Relaxed structures from a DFT study of interstitial H in a stack of amorphous HfO2 between TiN(001) electrodes with 5.2 more O per nm²

They can include metastable forms and reference structures, such as a clean host or a free molecule. Learned potentials proposed many of the starting structures, and made any amorphous part.

A periodic cell (Hf53N65O118Ti65), relaxed in HSE06:
301
Lattice="10.79 0 0 0 10.79 0 0.7237 -0.3621 28.615" pbc="T T T"
Ti 1.712 1.512 0.008
Ti 3.431 3.943 0.01
Ti 0.932 5.569 0.01
Ti 5.144 6.486 0.01
Ti 10.062 3.123 0.067
N 9.655 5.195 0.123
Ti 2.446 8.13 0.089
N 2.089 10.194 0.071
Ti 4.318 10.632 0.053
N 6.315 0.248 0.229
N 3.86 1.899 0.161
N 7.954 2.722 0.248
N 1.34 3.522 0.221
N 5.514 4.397 0.207
N 2.974 6.056 0.152
N 7.176 6.866 0.151
N 0.503 7.681 0.199
N 4.739 8.569 0.202
N 8.827 9.342 0.158
N 10.429 1.076 0.257
N 8.389 0.645 2.226
N 1.747 1.466 2.199
Ti 3.915 1.896 2.241
N 5.912 2.307 2.201
N 10.052 3.14 2.217
N 3.417 3.969 2.182
Ti 5.486 4.332 2.245
N 7.577 4.804 2.203
N 0.925 5.621 2.204
N 5.078 6.473 2.206
N 9.218 7.278 2.195
Ti 0.442 7.744 2.239
N 2.569 8.138 2.173
Ti 4.7 8.577 2.239
N 6.752 8.951 2.214
Ti 8.856 9.335 2.248
N 0.073 9.786 2.25
Ti 2.071 10.193 2.23
N 4.239 10.613 2.184
Ti 6.377 0.298 2.261
Ti 10.39 0.997 2.253
Ti 7.906 2.739 2.261
Ti 1.385 3.521 2.285
Ti 9.659 5.255 2.276
Ti 2.966 6.053 2.253
Ti 7.203 6.847 2.263
N 6.311 0.234 4.343
N 10.468 1.062 4.337
Ti 1.723 1.514 4.319
N 3.822 1.897 4.329
N 7.976 2.718 4.34
Ti 10.064 3.105 4.332
Ti 3.402 3.994 4.31
N 5.493 4.387 4.339
Ti 7.577 4.799 4.34
N 9.631 5.213 4.332
Ti 0.905 5.59 4.317
N 3 6.041 4.329
Ti 5.089 6.508 4.326
N 7.152 6.881 4.32
N 0.504 7.705 4.34
Ti 2.636 8.103 4.303
N 4.647 8.542 4.327
Ti 6.68 8.95 4.349
N 8.803 9.373 4.343
N 2.167 10.199 4.315
Ti 4.216 10.576 4.3
Ti 8.414 0.653 4.39
Ti 5.907 2.29 4.357
N 1.337 3.561 4.352
Ti 9.191 7.308 4.361
Ti 10.897 9.826 4.394
Ti 6.272 0.284 6.432
Ti 10.473 1.082 6.418
Ti 3.848 1.889 6.449
Ti 7.93 2.749 6.409
Ti 1.384 3.549 6.41
Ti 5.448 4.316 6.411
Ti 9.676 5.238 6.408
Ti 2.964 6.039 6.408
N 5.067 6.458 6.447
Ti 7.161 6.839 6.385
Ti 0.512 7.717 6.45
N 2.587 8.128 6.443
Ti 4.634 8.588 6.4
Ti 8.803 9.339 6.424
Ti 2.177 10.212 6.415
N 4.235 10.613 6.437
N 8.385 0.653 6.492
N 1.751 1.492 6.464
N 5.893 2.309 6.492
N 10.057 3.142 6.457
N 3.409 3.967 6.466
N 7.557 4.798 6.465
N 0.928 5.624 6.466
N 9.218 7.295 6.488
N 6.718 8.953 6.486
N 10.881 9.796 6.506
N 9.618 5.208 8.443
N 2.987 6.005 8.447
N 7.153 6.875 8.43
N 6.296 0.248 8.512
N 10.503 1.095 8.477
N 3.811 1.918 8.461
N 7.95 2.717 8.465
N 1.347 3.563 8.54
N 5.519 4.367 8.52
N 0.505 7.731 8.485
N 4.639 8.548 8.516
N 2.161 10.222 8.492
Ti 8.391 0.679 8.589
Ti 7.605 4.822 8.636
Ti 5.094 6.447 8.617
Ti 9.164 7.313 8.648
N 8.76 9.372 8.585
Ti 10.964 9.862 8.578
Ti 0.908 5.561 8.714
Ti 2.639 8.08 8.717
Ti 6.629 8.916 8.666
Ti 1.723 1.547 8.801
Ti 5.917 2.292 8.786
Ti 10.013 3.108 8.817
Ti 3.419 3.981 8.839
Ti 4.196 -0.101 8.966
O 8.661 0.672 10.433
O 5.122 6.295 10.422
O 2.488 7.943 10.428
O 7.664 4.931 10.497
O 0.57 5.684 10.451
O 9.347 7.394 10.49
O 10.842 9.763 10.507
O 4.141 0.259 10.625
O 1.832 1.469 10.639
O 5.74 2.401 10.55
O 9.683 3.154 10.586
O 3.713 3.852 10.592
O 6.703 8.728 10.577
Hf 8.575 9.475 11.115
Hf 0.61 7.762 11.237
Hf 5.82 4.405 11.279
Hf 9.547 5.178 11.689
Hf 3.764 2.053 11.938
Hf 1.1 0.128 12.03
Hf 5.319 7.703 11.967
Hf 8.758 1.864 12.127
O 7.667 -0.124 12.462
O 7.268 3.118 12.503
O 9.767 8.833 12.573
O 1.607 9.042 12.585
O 5.861 5.87 12.72
O 10.942 6.436 12.684
O 4.497 9.282 12.817
O 10.499 1.175 12.881
O 3.488 6.89 12.89
O 2.401 3.489 12.971
O 4.815 3.627 12.973
O 9.965 3.736 13.004
O 8.46 6.189 13.04
O 2.592 0.869 13.121
O 5.02 1.172 13.536
O 6.678 8.199 13.493
Hf 3.451 5.176 13.886
Hf 6.248 10.213 13.928
Hf 9.745 7.479 14.034
Hf 2.954 8.614 14.113
Hf 0.789 3.319 14.154
Hf 6.301 2.805 14.383
Hf 6.799 6.272 14.486
O 7.459 1.17 14.562
O 7.451 4.417 14.853
O 1.66 4.982 14.921
O 0.801 7.789 14.908
Hf 3.404 0.905 15.156
O 4.966 5.263 15.197
O 4.5 9.866 15.193
O 1.96 10.105 15.165
O 9.277 8.902 15.425
O 1.774 2.107 15.523
O 3.232 7.067 15.497
O 8.623 6.508 15.615
O 10.143 0.694 15.833
O 4.83 2.408 15.849
O 10.26 3.374 15.831
O 6.924 9.907 15.952
O 6.26 7.328 16.215
Hf 11.049 9.583 16.185
Hf 8.78 4.534 16.439
Hf 8.235 0.744 16.501
Hf 1.403 6.547 16.507
O 7.486 2.724 16.57
Hf 7.976 8.224 17.047
Hf 11.218 1.986 17.116
Hf 4.603 6.42 17.063
O 3.608 0.415 17.164
O 10.559 5.545 17.231
Hf 5.168 9.818 17.252
O 0.692 8.109 17.466
Hf 5.747 2.764 17.669
O 4.111 8.253 17.73
O 9.065 9.903 17.709
O 0.864 0.062 17.788
O 6.478 0.761 17.867
O 5.816 4.772 17.855
O 2.77 5.855 17.874
O 9.459 1.667 18.158
O 8.241 6.682 18.328
O 8.485 4.328 18.402
O 6.581 8.887 18.49
O 1.764 2.221 18.631
Hf 2.702 0.422 19.006
Hf 10.007 5.873 19.14
O 4.566 2.042 19.206
O 4.965 6.472 19.394
O 4.604 10.245 19.429
Hf 10.147 10.516 19.377
O 10.726 3.945 19.499
O 6.867 2.795 19.623
Hf 6.923 5.505 19.59
Hf 6.331 0.659 19.94
Hf 8.932 2.839 19.875
O 9.729 8.43 19.86
Hf 2.959 6.12 19.996
O 0.963 6.575 20.002
O 1.354 9.922 19.953
O 2.981 4.121 20.14
Hf 5.298 8.366 20.221
O 8.366 0.645 20.322
O 10.634 1.515 20.512
Hf 1.325 2.957 20.633
O 7.176 7.306 20.592
O 8.69 5.067 20.668
O 3.099 8.028 20.793
O 2.72 1.327 20.861
Hf 4.494 3.026 20.991
Hf 0.819 8.349 21.071
O 5.695 4.631 21.337
O 6.473 9.762 21.252
Hf 8.532 8.515 21.567
O 10.217 9.918 21.588
O 5.575 1.436 21.716
O 8.943 2.866 21.985
O 0.607 4.308 22.062
O 9.887 7.163 22.121
O 3.011 5.923 22.151
O 5.254 7.41 22.165
Hf 9.627 0.958 22.371
O 3.03 3.004 22.53
O 3.947 9.989 22.468
Hf 9.447 4.981 22.669
Hf 2.776 0.819 22.874
O 0.746 1.412 23.026
O 1.432 8.376 23.033
O 8.175 10.298 22.969
Hf 5.888 -0.122 23.113
Hf 3.508 7.859 23.071
Hf 5.885 5.616 23.152
O 7.746 5.947 23.22
Hf 2.032 4.735 23.455
O 4.296 1.199 24.179
O 10.877 5.753 24.212
O 6.432 3.766 24.299
O 6.898 1.121 24.416
O 9.315 3.866 24.446
O 3.941 4.499 24.43
O 6.538 9.247 24.491
O 1.919 0.005 24.606
O 9.487 1.159 24.567
O 2.409 6.591 24.629
O 4.975 6.787 24.593
O 9.65 8.825 24.643
Hf 11.231 7.725 24.738
O 3.96 9.029 24.748
O 1.236 3.382 24.876
Hf 4.888 2.842 25.134
Hf 8.303 10.171 25.143
Hf 0.645 1.497 25.215
Hf 7.943 2.618 25.277
Hf 10.504 4.62 25.969
Hf 5.555 8.27 25.955
Hf 3.656 5.773 26.086
Hf 2.925 9.911 26.157
O 1.192 8.84 26.391
O 6.235 2.501 26.606
O 10.161 6.652 26.627
O 10.176 -0.25 26.814
O 2.232 1.033 26.806
O 8.076 0.981 26.787
O 10.643 2.674 26.83
O 4.032 3.782 26.801
O 8.488 4.213 26.772
O 1.684 5.237 26.804
O 5.656 6.256 26.846
O 7.479 8.797 26.766
O 4.913 10.13 26.833
O 3.562 7.778 26.869
Ti 11.276 9.57 28.048
Ti 9.078 0.394 28.28
Ti 6.701 1.896 28.266
Ti 9.984 6.847 28.402
Ti 8.272 4.414 28.54
Ti 7.506 8.6 28.569
